Relaxed structures: Fm-3m Au(110) on R-3m NaHoS2(10-14)

8 cells of Au(110) on 3 of NaHoS2(10-14), with [001] along [20-2-1]; the film is strained by +1.4% and −3.1% in the plane and +1.5% along its normal. The learned potential PET-MAD placed the film on the substrate, for up to three pairs of terminations. DFT then relaxed up to 6 Å on each side of the interface, with the rest of the substrate held and the rest of the film rigid, and the same atoms of each slab alone.

The interface (Au64Ho21Na21S42), relaxed in r2SCAN+rVV10:
148
Lattice="0 7.9703 0 -11.7973 0 0 0 0 43.2" pbc="T T F"
S -9.828 6.377 6.824
S -5.896 6.377 6.824
S -1.964 6.377 6.824
S -9.831 2.114 7.031
S -5.898 2.114 7.031
S -1.966 2.114 7.031
Na -11.794 4.295 6.951
Na -7.862 4.295 6.951
Na -3.929 4.295 6.951
Ho -11.796 0.184 7.115
Ho -7.863 0.184 7.115
Ho -3.931 0.184 7.115
S -7.865 0.345 9.76
S -3.932 0.345 9.76
S 0 0.345 9.76
Ho -9.831 2.267 9.762
Ho -5.899 2.267 9.762
Ho -1.966 2.267 9.762
Na -9.832 6.213 9.751
Na -5.9 6.213 9.751
Na -1.968 6.213 9.751
S -7.866 4.143 9.852
S -3.934 4.143 9.852
S -0.001 4.143 9.852
S -9.831 2.31 12.526
S -5.899 2.31 12.526
S -1.966 2.31 12.526
Na -7.865 0.209 12.601
Na -3.932 0.209 12.601
Na 0 0.209 12.601
Ho -7.865 4.194 12.601
Ho -3.932 4.194 12.601
Ho 0 4.194 12.601
S -9.831 6.079 12.676
S -5.899 6.079 12.676
S -1.966 6.079 12.676
S -7.865 4.25 15.325
S -3.932 4.25 15.325
S 0 4.25 15.325
Na -9.831 2.15 15.4
Na -5.899 2.15 15.4
Na -1.966 2.15 15.4
Ho -9.831 6.135 15.4
Ho -5.899 6.135 15.4
Ho -1.966 6.135 15.4
S -7.865 0.049 15.475
S -3.932 0.049 15.475
S 0 0.049 15.475
S -9.831 6.191 18.124
S -5.899 6.191 18.124
S -1.966 6.191 18.124
Ho -7.865 0.105 18.199
Ho -3.932 0.105 18.199
Ho 0 0.105 18.199
Na -7.865 4.09 18.199
Na -3.932 4.09 18.199
Na 0 4.09 18.199
S -9.831 1.989 18.274
S -5.899 1.989 18.274
S -1.966 1.989 18.274
S -7.863 0.164 20.91
S -3.936 0.164 20.91
S -0.001 0.165 20.927
Na -5.9 6.015 20.923
Ho -9.82 2.047 21.003
Ho -1.979 2.046 21.004
Ho -5.9 2.058 20.974
Na -9.818 6.021 20.987
Na -1.981 6.022 20.99
S -7.869 3.919 21.146
S -3.93 3.919 21.147
S -0.001 3.913 21.203
S -9.793 2.068 23.723
S -5.901 2.07 23.653
S -2.007 2.067 23.726
S -5.901 5.845 23.656
S -9.813 5.832 23.804
S -1.987 5.833 23.813
Na -7.822 7.919 23.842
Na -3.98 7.92 23.84
Ho -7.832 3.998 23.92
Ho -3.969 3.997 23.92
Ho 0 3.966 23.947
Na 0 7.931 23.853
Au -8.929 1.999 26.125
Au -5.912 2.011 26.119
Au -2.895 1.997 26.126
Au -8.959 5.998 26.128
Au -5.912 5.971 26.09
Au -2.866 6.001 26.13
Au -0.014 2.042 26.306
Au -0.015 5.962 26.324
Au -7.403 0.002 27.411
Au -4.423 0.003 27.413
Au -7.426 3.995 27.402
Au -4.397 3.994 27.401
Au -10.351 0.024 27.587
Au -1.474 0.024 27.591
Au -10.344 3.986 27.614
Au -1.483 3.986 27.615
Au -5.913 2.003 28.947
Au -5.913 5.977 28.917
Au -8.823 1.997 29.011
Au -3.005 1.997 29.014
Au -8.824 5.992 28.99
Au -3.004 5.992 28.993
Au -0.015 1.991 29.165
Au -0.015 5.998 29.153
Au -10.287 0.005 30.529
Au -7.358 0.003 30.484
Au -4.471 0.003 30.484
Au -1.54 0.005 30.53
Au -10.287 3.998 30.52
Au -7.356 4 30.466
Au -4.473 4 30.467
Au -1.541 3.998 30.52
Au -8.863 2 31.984
Au -5.914 2 31.984
Au -2.965 2 31.984
Au -0.015 2 31.984
Au -8.863 5.985 31.984
Au -5.914 5.985 31.984
Au -2.965 5.985 31.984
Au -0.015 5.985 31.984
Au -10.335 0.006 33.432
Au -7.386 0.006 33.432
Au -4.437 0.006 33.432
Au -1.488 0.006 33.432
Au -10.335 3.991 33.432
Au -7.386 3.991 33.432
Au -4.437 3.991 33.432
Au -1.488 3.991 33.432
Au -8.861 1.997 35.009
Au -5.912 1.997 35.009
Au -2.963 1.997 35.009
Au -0.014 1.997 35.009
Au -8.861 5.982 35.009
Au -5.912 5.982 35.009
Au -2.963 5.982 35.009
Au -0.014 5.982 35.009
Au -10.335 0.004 36.32
Au -7.385 0.004 36.32
Au -4.436 0.004 36.32
Au -1.486 0.004 36.32
Au -10.335 3.99 36.32
Au -7.385 3.99 36.32
Au -4.436 3.99 36.32
Au -1.486 3.99 36.32

The strained slab of Fm-3m Au(110) alone (Au64), relaxed in r2SCAN+rVV10:
64
Lattice="0 7.9703 0 -11.7973 0 0 0 0 24" pbc="T T F"
Au -8.863 1.999 6.941
Au -5.914 1.999 6.941
Au -2.965 1.999 6.941
Au -0.015 1.999 6.941
Au -8.863 5.984 6.941
Au -5.914 5.984 6.941
Au -2.965 5.984 6.941
Au -0.015 5.984 6.941
Au -10.338 0.007 8.246
Au -7.389 0.007 8.246
Au -4.44 0.007 8.246
Au -1.49 0.007 8.246
Au -10.338 3.992 8.246
Au -7.389 3.992 8.246
Au -4.44 3.992 8.246
Au -1.49 3.992 8.246
Au -8.865 2 9.814
Au -5.916 2 9.814
Au -2.967 2 9.814
Au -0.017 2 9.814
Au -8.865 5.985 9.814
Au -5.916 5.985 9.814
Au -2.967 5.985 9.814
Au -0.017 5.985 9.814
Au -10.341 0.007 11.244
Au -7.391 0.007 11.244
Au -4.442 0.007 11.244
Au -1.493 0.007 11.244
Au -10.341 3.993 11.244
Au -7.391 3.993 11.244
Au -4.442 3.993 11.244
Au -1.493 3.993 11.244
Au -8.866 2 12.75
Au -5.917 2 12.75
Au -2.968 2 12.75
Au -0.018 2 12.75
Au -8.866 5.985 12.75
Au -5.917 5.985 12.75
Au -2.968 5.985 12.75
Au -0.018 5.985 12.75
Au -10.339 0.006 14.199
Au -7.389 0.006 14.199
Au -4.44 0.006 14.199
Au -1.491 0.006 14.199
Au -10.339 3.991 14.199
Au -7.389 3.991 14.199
Au -4.44 3.991 14.199
Au -1.491 3.991 14.199
Au -8.865 1.997 15.776
Au -5.915 1.997 15.776
Au -2.966 1.997 15.776
Au -0.017 1.997 15.776
Au -8.865 5.982 15.776
Au -5.915 5.982 15.776
Au -2.966 5.982 15.776
Au -0.017 5.982 15.776
Au -10.338 0.004 17.087
Au -7.388 0.004 17.087
Au -4.439 0.004 17.087
Au -1.49 0.004 17.087
Au -10.338 3.99 17.087
Au -7.388 3.99 17.087
Au -4.439 3.99 17.087
Au -1.49 3.99 17.087
